Relaxed crystal structures

TiAl7 (P4/mmm), relaxed in r2SCAN:
{"group": "P4/mmm", "cell": {"a": 3.934, "c": 8.183}, "sites": [["Ti", "1a", 0, 0, 0], ["Al", "1c", 0.5, 0.5, 0], ["Al", "4i", 0, 0.5, 0.2473], ["Al", "1b", 0, 0, 0.5], ["Al", "1d", 0.5, 0.5, 0.5]]}

TiAl4 (I4/m), relaxed in r2SCAN:
{"group": "I4/m", "cell": {"a": 6.456, "c": 3.81}, "sites": [["Ti", "2a", 0, 0, 0], ["Al", "8h", 0.2036, 0.3939, 0]]}

TiAl7 (P4/nmm), relaxed in r2SCAN:
{"group": "P4/nmm", "origin": 1, "cell": {"a": 3.904, "c": 16.564}, "sites": [["Ti", "2c", 0, 0.5, 0.1286], ["Al", "2a", 0, 0, 0], ["Al", "2c", 0, 0.5, 0.875], ["Al", "4f", 0, 0, 0.2502], ["Al", "2c", 0, 0.5, 0.3777], ["Al", "2c", 0, 0.5, 0.6261], ["Al", "2b", 0, 0, 0.5]]}

TiAl9 (Cmmm), relaxed in r2SCAN:
{"group": "Cmmm", "cell": {"a": 3.939, "b": 20.464, "c": 3.924}, "sites": [["Ti", "2a", 0, 0, 0], ["Al", "2c", 0.5, 0, 0.5], ["Al", "4i", 0, 0.4008, 0], ["Al", "4j", 0, 0.1, 0.5], ["Al", "4i", 0, 0.2011, 0], ["Al", "4j", 0, 0.3009, 0.5]]}

TiAl5 (P6322), relaxed in r2SCAN:
{"group": "P6_322", "cell": {"a": 4.923, "c": 9.121}, "sites": [["Ti", "2c", "1/3", "2/3", 0.25], ["Al", "2d", "1/3", "2/3", 0.75], ["Al", "2b", 0, 0, 0.25], ["Al", "6g", 0.334, 0, 0]]}

TiAl5 (P2/m), relaxed in r2SCAN:
{"group": "P2/m", "cell": {"a": 3.941, "b": 3.867, "c": 6.441, "beta": 103.16}, "sites": [["Ti", "1a", 0, 0, 0], ["Al", "1e", 0.5, 0.5, 0], ["Al", "2m", 0.3673, 0, 0.6788], ["Al", "2n", 0.1396, 0.5, 0.33]]}
